Relaxed structures from a DFT study of the reaction SiH3Cl(g) → SiH2Cl* + H* (dissociative adsorption; SiH2Cl goes to the Si rest atom and H to the Si adatom) at an adatom and the nearest rest atom (bare Si and bare Si) on clean Si(111)-2×2 with adatoms

They can include metastable forms, forms that only their symmetry keeps from distorting, and reference structures, such as a clean host or a free molecule. Many lattices were held, and may come from another functional. Learned potentials proposed many of the starting structures, and made any amorphous part.

A slab (1 Cl, 15 H and 100 Si atoms), relaxed in r2SCAN+rVV10 with the first 36 atoms held:
116
Lattice="13.3149 0 0 6.6575 11.5311 0 0 0 30" pbc="T T F"
H 0 0 6
H 6.657 0 6
H 3.329 1.922 6
H 9.986 1.922 6
H 6.658 3.844 6
H 13.315 3.844 6
H 3.329 5.766 6
H 9.986 5.766 6
H 6.657 7.687 6
H 13.315 7.687 6
H 9.986 9.609 6
H 16.644 9.609 6
Si 0 0 7.49
Si 6.657 0 7.49
Si 3.329 1.922 7.49
Si 9.986 1.922 7.49
Si 6.658 3.844 7.49
Si 13.315 3.844 7.49
Si 3.329 5.766 7.49
Si 9.986 5.766 7.49
Si 6.657 7.687 7.49
Si 13.315 7.687 7.49
Si 9.986 9.609 7.49
Si 16.644 9.609 7.49
Si 2.219 0 8.275
Si 8.877 0 8.275
Si 5.548 1.922 8.275
Si 12.205 1.922 8.275
Si 2.219 3.844 8.275
Si 8.877 3.844 8.275
Si 5.548 5.766 8.275
Si 12.205 5.766 8.275
Si 8.877 7.687 8.275
Si 15.534 7.687 8.275
Si 5.548 9.609 8.275
Si 12.205 9.609 8.275
Si 2.215 0.006 10.635
Si 5.548 1.923 10.587
Si 12.213 1.92 10.636
Si 2.215 3.837 10.635
Si 8.875 3.85 10.635
Si 5.556 5.766 10.635
Si 12.207 5.765 10.587
Si 8.874 7.681 10.635
Si 15.531 7.693 10.635
Si 5.548 9.608 10.587
Si 12.213 9.61 10.635
Si 15.53 11.525 10.635
Si 4.45 0.021 11.39
Si 7.744 1.923 11.39
Si 4.45 3.823 11.391
Si 11.109 3.863 11.392
Si 14.401 5.765 11.392
Si 4.45 7.707 11.392
Si 11.109 7.666 11.392
Si 7.743 9.608 11.391
Si 17.765 11.509 11.392
Si 1.11 1.921 11.456
Si 7.768 5.765 11.455
Si 14.425 9.608 11.454
Si 4.477 0.067 13.74
Si 7.694 1.924 13.741
Si 4.477 3.78 13.742
Si 11.136 3.911 13.744
Si 14.35 5.767 13.744
Si 11.136 7.623 13.744
Si 4.476 7.754 13.744
Si 7.693 9.609 13.743
Si 17.792 11.465 13.744
Si 1.11 1.922 13.828
Si 7.77 5.768 13.828
Si 14.427 9.608 13.827
Si 9.99 1.923 14.171
Si 3.329 5.766 14.171
Si 9.988 9.61 14.169
Si 0.005 0.006 14.649
Si 3.321 1.923 14.644
Si 13.321 3.838 14.649
Si 6.664 3.852 14.645
Si 6.662 7.681 14.648
Si 13.321 11.524 14.641
Si 9.981 5.767 14.65
Si 13.32 7.695 14.651
Si 16.636 9.61 14.651
Si 9.986 1.925 16.443
Si 16.645 5.771 16.444
Si 9.985 9.613 16.441
Si 6.592 0.117 17.034
Si 3.464 1.924 17.045
Si 6.592 3.728 17.044
Si 6.587 7.815 17.05
Si 6.585 11.406 17.05
Si 13.244 3.972 17.051
Si 10.132 5.768 17.051
Si 13.245 7.562 17.052
Si 16.79 9.61 17.053
Si 8.934 0.095 17.566
Si 12.1 1.923 17.562
Si 8.935 3.75 17.568
Si 15.59 3.943 17.566
Si 5.44 5.768 17.567
Si 15.591 7.595 17.571
Si 8.933 7.784 17.563
Si 12.098 9.609 17.563
Si 8.93 11.437 17.566
Si 5.551 1.92 18.126
Si 12.207 5.767 18.165
Si 5.55 9.61 18.165
Si 9.992 1.922 18.847
Si 3.333 5.765 18.848
Si 9.988 9.611 18.846
H 13.448 11.329 20.057
H 7.407 2.019 20.883
Si 6.63 0.789 21.144
H 5.211 1.079 21.426
Cl 14.101 11.447 22.833

A slab (1 Cl, 15 H and 100 Si atoms), relaxed in r2SCAN+rVV10 with the first 36 atoms held:
116
Lattice="13.3149 0 0 6.6575 11.5311 0 0 0 30" pbc="T T F"
H 0 0 6
H 6.657 0 6
H 3.329 1.922 6
H 9.986 1.922 6
H 6.658 3.844 6
H 13.315 3.844 6
H 3.329 5.766 6
H 9.986 5.766 6
H 6.657 7.687 6
H 13.315 7.687 6
H 9.986 9.609 6
H 16.644 9.609 6
Si 0 0 7.49
Si 6.657 0 7.49
Si 3.329 1.922 7.49
Si 9.986 1.922 7.49
Si 6.658 3.844 7.49
Si 13.315 3.844 7.49
Si 3.329 5.766 7.49
Si 9.986 5.766 7.49
Si 6.657 7.687 7.49
Si 13.315 7.687 7.49
Si 9.986 9.609 7.49
Si 16.644 9.609 7.49
Si 2.219 0 8.275
Si 8.877 0 8.275
Si 5.548 1.922 8.275
Si 12.205 1.922 8.275
Si 2.219 3.844 8.275
Si 8.877 3.844 8.275
Si 5.548 5.766 8.275
Si 12.205 5.766 8.275
Si 8.877 7.687 8.275
Si 15.534 7.687 8.275
Si 5.548 9.609 8.275
Si 12.205 9.609 8.275
Si 2.212 0.005 10.638
Si 5.542 1.922 10.582
Si 12.207 1.922 10.634
Si 15.528 3.838 10.638
Si 8.876 3.85 10.635
Si 5.555 5.768 10.638
Si 12.209 5.77 10.584
Si 8.875 7.684 10.639
Si 15.531 7.691 10.639
Si 5.55 9.603 10.585
Si 12.213 9.607 10.638
Si 15.533 11.525 10.635
Si 4.448 0.019 11.39
Si 7.733 1.922 11.377
Si 4.449 3.825 11.389
Si 11.115 3.875 11.387
Si 14.4 5.765 11.402
Si 4.449 7.708 11.401
Si 11.109 7.666 11.4
Si 7.741 9.608 11.401
Si 17.771 11.499 11.387
Si 14.418 1.922 11.453
Si 7.769 5.766 11.453
Si 14.426 9.609 11.455
Si 4.479 0.055 13.745
Si 7.71 1.921 13.716
Si 4.48 3.787 13.743
Si 11.131 3.907 13.729
Si 17.79 11.468 13.73
Si 14.401 1.921 13.826
Si 7.777 5.777 13.826
Si 14.344 5.756 13.76
Si 11.131 7.615 13.757
Si 17.785 7.76 13.759
Si 7.685 9.616 13.758
Si 14.433 9.6 13.83
Si 9.994 1.922 14.15
Si 16.641 5.767 14.181
Si 9.983 9.604 14.182
Si 3.308 1.921 14.603
Si 6.677 3.852 14.618
Si 13.333 11.525 14.626
Si 13.308 0.008 14.672
Si 13.306 3.832 14.671
Si 9.981 5.756 14.669
Si 6.659 7.68 14.657
Si 13.318 7.693 14.658
Si 16.638 9.621 14.67
Si 9.988 1.921 16.383
Si 16.631 5.777 16.459
Si 9.974 9.6 16.458
Si 6.692 0.012 17.023
Si 3.338 1.923 16.993
Si 6.69 3.827 17.012
Si 13.199 3.937 17.079
Si 10.12 5.735 17.076
Si 13.242 7.551 17.064
Si 6.586 7.823 17.064
Si 16.78 9.64 17.076
Si 19.857 11.439 17.081
Si 9.014 0.177 17.642
Si 11.988 1.922 17.644
Si 9.012 3.664 17.642
Si 15.549 3.965 17.586
Si 5.428 5.783 17.584
Si 15.59 7.612 17.572
Si 8.932 7.763 17.575
Si 12.084 9.589 17.588
Si 8.893 11.41 17.588
Si 5.551 1.922 17.738
Si 12.2 5.761 18.173
Si 18.858 9.612 18.173
Si 16.635 5.774 18.868
Si 9.983 9.598 18.869
Si 9.985 1.917 19.061
Si 5.532 1.962 20.081
H 9.96 1.918 20.557
H 4.148 1.964 20.616
H 6.261 3.143 20.606
Cl 6.477 0.281 20.828

A slab (1 Cl, 15 H and 100 Si atoms), relaxed in r2SCAN+rVV10 with the first 36 atoms held:
116
Lattice="13.3149 0 0 6.6575 11.5311 0 0 0 30" pbc="T T F"
H 0 0 6
H 6.657 0 6
H 3.329 1.922 6
H 9.986 1.922 6
H 6.658 3.844 6
H 13.315 3.844 6
H 3.329 5.766 6
H 9.986 5.766 6
H 6.657 7.687 6
H 13.315 7.687 6
H 9.986 9.609 6
H 16.644 9.609 6
Si 0 0 7.49
Si 6.657 0 7.49
Si 3.329 1.922 7.49
Si 9.986 1.922 7.49
Si 6.658 3.844 7.49
Si 13.315 3.844 7.49
Si 3.329 5.766 7.49
Si 9.986 5.766 7.49
Si 6.657 7.687 7.49
Si 13.315 7.687 7.49
Si 9.986 9.609 7.49
Si 16.644 9.609 7.49
Si 2.219 0 8.275
Si 8.877 0 8.275
Si 5.548 1.922 8.275
Si 12.205 1.922 8.275
Si 2.219 3.844 8.275
Si 8.877 3.844 8.275
Si 5.548 5.766 8.275
Si 12.205 5.766 8.275
Si 8.877 7.687 8.275
Si 15.534 7.687 8.275
Si 5.548 9.609 8.275
Si 12.205 9.609 8.275
Si 2.215 0.007 10.636
Si 5.548 1.923 10.587
Si 12.212 1.922 10.636
Si 2.215 3.838 10.636
Si 8.873 3.851 10.636
Si 5.556 5.766 10.636
Si 12.206 5.766 10.588
Si 8.874 7.682 10.636
Si 15.53 7.694 10.635
Si 5.547 9.609 10.587
Si 12.213 9.61 10.636
Si 15.53 11.526 10.636
Si 4.45 0.021 11.392
Si 7.743 1.923 11.392
Si 4.45 3.824 11.391
Si 11.108 3.865 11.392
Si 14.401 5.766 11.392
Si 4.45 7.708 11.392
Si 11.108 7.667 11.392
Si 7.743 9.609 11.392
Si 17.765 11.51 11.392
Si 1.109 1.922 11.458
Si 7.768 5.766 11.458
Si 14.425 9.61 11.457
Si 4.476 0.067 13.744
Si 7.691 1.924 13.744
Si 4.477 3.779 13.742
Si 11.134 3.91 13.744
Si 14.35 5.767 13.743
Si 11.135 7.622 13.744
Si 4.476 7.753 13.743
Si 7.691 9.61 13.744
Si 17.792 11.465 13.743
Si 14.423 1.923 13.832
Si 7.768 5.768 13.832
Si 14.425 9.61 13.832
Si 9.987 1.921 14.169
Si 3.33 5.765 14.169
Si 9.987 9.609 14.169
Si 3.321 1.923 14.648
Si 6.662 3.852 14.649
Si 16.637 9.609 14.65
Si 0.004 0.006 14.651
Si 13.319 3.839 14.65
Si 9.98 5.766 14.652
Si 6.661 7.682 14.65
Si 13.319 7.694 14.65
Si 13.319 11.526 14.65
Si 9.983 1.929 16.441
Si 16.642 5.769 16.442
Si 9.985 9.617 16.442
Si 3.471 1.926 17.049
Si 6.587 0.125 17.051
Si 6.585 3.723 17.05
Si 13.242 3.974 17.053
Si 10.132 5.77 17.053
Si 13.242 7.565 17.051
Si 6.583 7.817 17.052
Si 16.788 9.612 17.05
Si 19.898 11.408 17.052
Si 8.933 0.095 17.565
Si 12.096 1.926 17.561
Si 8.931 3.753 17.565
Si 15.588 3.942 17.565
Si 5.438 5.769 17.565
Si 15.588 7.596 17.559
Si 8.931 7.786 17.561
Si 12.098 9.61 17.566
Si 8.93 11.44 17.565
Si 5.547 1.925 18.158
Si 12.206 5.77 18.168
Si 18.86 9.612 18.167
Si 9.987 1.919 18.843
Si 16.642 5.771 18.844
Si 9.989 9.609 18.843
Cl 14.456 9.562 20.403
H 7.59 0.85 20.98
H 12.137 11.16 21.03
Si 13.567 11.139 21.397
H 13.739 10.902 22.846

A slab (1 Cl, 15 H and 100 Si atoms), relaxed in r2SCAN+rVV10 with the first 36 atoms held:
116
Lattice="13.3149 0 0 6.6575 11.5311 0 0 0 30" pbc="T T F"
H 0 0 6
H 6.657 0 6
H 3.329 1.922 6
H 9.986 1.922 6
H 6.658 3.844 6
H 13.315 3.844 6
H 3.329 5.766 6
H 9.986 5.766 6
H 6.657 7.687 6
H 13.315 7.687 6
H 9.986 9.609 6
H 16.644 9.609 6
Si 0 0 7.49
Si 6.657 0 7.49
Si 3.329 1.922 7.49
Si 9.986 1.922 7.49
Si 6.658 3.844 7.49
Si 13.315 3.844 7.49
Si 3.329 5.766 7.49
Si 9.986 5.766 7.49
Si 6.657 7.687 7.49
Si 13.315 7.687 7.49
Si 9.986 9.609 7.49
Si 16.644 9.609 7.49
Si 2.219 0 8.275
Si 8.877 0 8.275
Si 5.548 1.922 8.275
Si 12.205 1.922 8.275
Si 2.219 3.844 8.275
Si 8.877 3.844 8.275
Si 5.548 5.766 8.275
Si 12.205 5.766 8.275
Si 8.877 7.687 8.275
Si 15.534 7.687 8.275
Si 5.548 9.609 8.275
Si 12.205 9.609 8.275
Si 2.216 0.006 10.635
Si 5.549 1.923 10.587
Si 12.213 1.921 10.635
Si 2.217 3.837 10.635
Si 8.875 3.85 10.635
Si 5.557 5.766 10.636
Si 12.208 5.765 10.587
Si 8.874 7.681 10.636
Si 15.532 7.693 10.635
Si 5.548 9.609 10.588
Si 12.213 9.61 10.635
Si 15.531 11.525 10.636
Si 4.451 0.022 11.39
Si 7.745 1.923 11.392
Si 4.451 3.824 11.393
Si 11.11 3.864 11.392
Si 14.403 5.765 11.393
Si 4.451 7.707 11.393
Si 11.11 7.666 11.391
Si 7.743 9.609 11.391
Si 17.765 11.51 11.393
Si 1.11 1.922 11.455
Si 7.768 5.765 11.457
Si 14.426 9.608 11.455
Si 4.478 0.067 13.741
Si 7.693 1.923 13.745
Si 4.477 3.778 13.744
Si 11.136 3.91 13.744
Si 14.353 5.766 13.745
Si 11.137 7.621 13.742
Si 4.478 7.753 13.744
Si 7.693 9.609 13.743
Si 17.792 11.465 13.746
Si 1.109 1.922 13.828
Si 7.769 5.767 13.831
Si 14.427 9.607 13.829
Si 9.988 1.923 14.172
Si 3.332 5.765 14.174
Si 9.989 9.609 14.164
Si 0.005 0.006 14.65
Si 3.321 1.922 14.646
Si 13.321 3.838 14.65
Si 6.663 3.851 14.65
Si 13.321 7.693 14.65
Si 13.321 11.523 14.645
Si 9.981 5.766 14.65
Si 6.662 7.682 14.651
Si 16.637 9.608 14.65
Si 9.982 1.932 16.446
Si 3.332 5.77 16.448
Si 9.989 9.62 16.435
Si 6.588 0.119 17.045
Si 3.468 1.924 17.045
Si 6.583 3.722 17.05
Si 19.898 11.407 17.05
Si 13.243 3.972 17.052
Si 10.129 5.771 17.05
Si 13.242 7.562 17.051
Si 6.589 7.813 17.052
Si 16.792 9.61 17.052
Si 8.935 7.788 17.548
Si 8.933 0.095 17.561
Si 12.097 1.925 17.563
Si 8.928 3.758 17.571
Si 2.275 3.942 17.566
Si 5.444 5.769 17.572
Si 15.589 7.595 17.567
Si 12.096 9.608 17.562
Si 8.93 11.44 17.561
Si 5.544 1.914 18.144
Si 12.203 5.767 18.165
Si 5.551 9.609 18.165
Si 9.987 1.924 18.848
Si 9.982 9.605 18.84
Si 3.332 5.767 18.85
H 6.56 3.851 20.25
Cl 7.947 6.367 20.555
Si 7.333 4.545 21.303
H 8.535 3.771 21.675
H 6.496 4.805 22.492

A slab (1 Cl, 15 H and 100 Si atoms), relaxed in r2SCAN+rVV10 with the first 36 atoms held:
116
Lattice="13.3149 0 0 6.6575 11.5311 0 0 0 30" pbc="T T F"
H 0 0 6
H 6.657 0 6
H 3.329 1.922 6
H 9.986 1.922 6
H 6.658 3.844 6
H 13.315 3.844 6
H 3.329 5.766 6
H 9.986 5.766 6
H 6.657 7.687 6
H 13.315 7.687 6
H 9.986 9.609 6
H 16.644 9.609 6
Si 0 0 7.49
Si 6.657 0 7.49
Si 3.329 1.922 7.49
Si 9.986 1.922 7.49
Si 6.658 3.844 7.49
Si 13.315 3.844 7.49
Si 3.329 5.766 7.49
Si 9.986 5.766 7.49
Si 6.657 7.687 7.49
Si 13.315 7.687 7.49
Si 9.986 9.609 7.49
Si 16.644 9.609 7.49
Si 2.219 0 8.275
Si 8.877 0 8.275
Si 5.548 1.922 8.275
Si 12.205 1.922 8.275
Si 2.219 3.844 8.275
Si 8.877 3.844 8.275
Si 5.548 5.766 8.275
Si 12.205 5.766 8.275
Si 8.877 7.687 8.275
Si 15.534 7.687 8.275
Si 5.548 9.609 8.275
Si 12.205 9.609 8.275
Si 2.217 0.006 10.636
Si 5.548 1.922 10.588
Si 12.214 1.922 10.635
Si 2.217 3.838 10.635
Si 8.874 3.851 10.635
Si 5.557 5.766 10.635
Si 12.208 5.766 10.588
Si 8.874 7.682 10.635
Si 15.532 7.694 10.635
Si 5.548 9.609 10.588
Si 12.214 9.61 10.635
Si 15.532 11.525 10.636
Si 4.451 0.02 11.392
Si 7.744 1.923 11.391
Si 4.452 3.824 11.391
Si 11.11 3.865 11.392
Si 14.403 5.766 11.392
Si 4.451 7.708 11.392
Si 11.11 7.667 11.391
Si 7.744 9.609 11.392
Si 17.766 11.511 11.393
Si 1.111 1.922 11.456
Si 7.769 5.766 11.456
Si 14.426 9.609 11.457
Si 4.478 0.067 13.744
Si 7.693 1.923 13.743
Si 4.479 3.779 13.742
Si 11.136 3.91 13.744
Si 14.352 5.766 13.744
Si 11.136 7.623 13.743
Si 4.478 7.753 13.744
Si 7.692 9.61 13.744
Si 17.794 11.465 13.745
Si 1.111 1.923 13.83
Si 7.77 5.768 13.83
Si 14.427 9.61 13.83
Si 9.988 1.922 14.169
Si 3.332 5.765 14.169
Si 9.987 9.61 14.17
Si 3.323 1.923 14.648
Si 13.321 3.839 14.65
Si 6.664 3.853 14.648
Si 6.663 7.682 14.65
Si 13.321 7.695 14.648
Si 13.321 11.526 14.649
Si 0.006 0.007 14.651
Si 9.981 5.766 14.65
Si 16.639 9.609 14.651
Si 9.984 1.927 16.441
Si 16.645 5.771 16.442
Si 9.986 9.614 16.442
Si 3.473 1.926 17.048
Si 6.586 3.725 17.049
Si 13.243 7.563 17.05
Si 6.587 0.123 17.05
Si 13.245 3.971 17.05
Si 10.133 5.769 17.051
Si 6.586 7.816 17.052
Si 16.793 9.612 17.052
Si 19.902 11.412 17.051
Si 8.933 0.096 17.564
Si 12.096 1.926 17.561
Si 8.931 3.753 17.564
Si 2.274 3.94 17.564
Si 5.438 5.769 17.565
Si 15.59 7.596 17.562
Si 8.932 7.784 17.563
Si 12.095 9.609 17.563
Si 8.932 11.442 17.566
Si 5.551 1.925 18.156
Si 12.208 5.766 18.163
Si 5.552 9.614 18.165
Si 9.99 1.924 18.844
Si 3.327 5.764 18.844
Si 9.983 9.614 18.845
Cl 1.157 1.942 20.411
H 3.754 0.849 21.045
H 3.614 3.285 21.116
Si 2.94 2.013 21.45
H 2.612 1.954 22.891
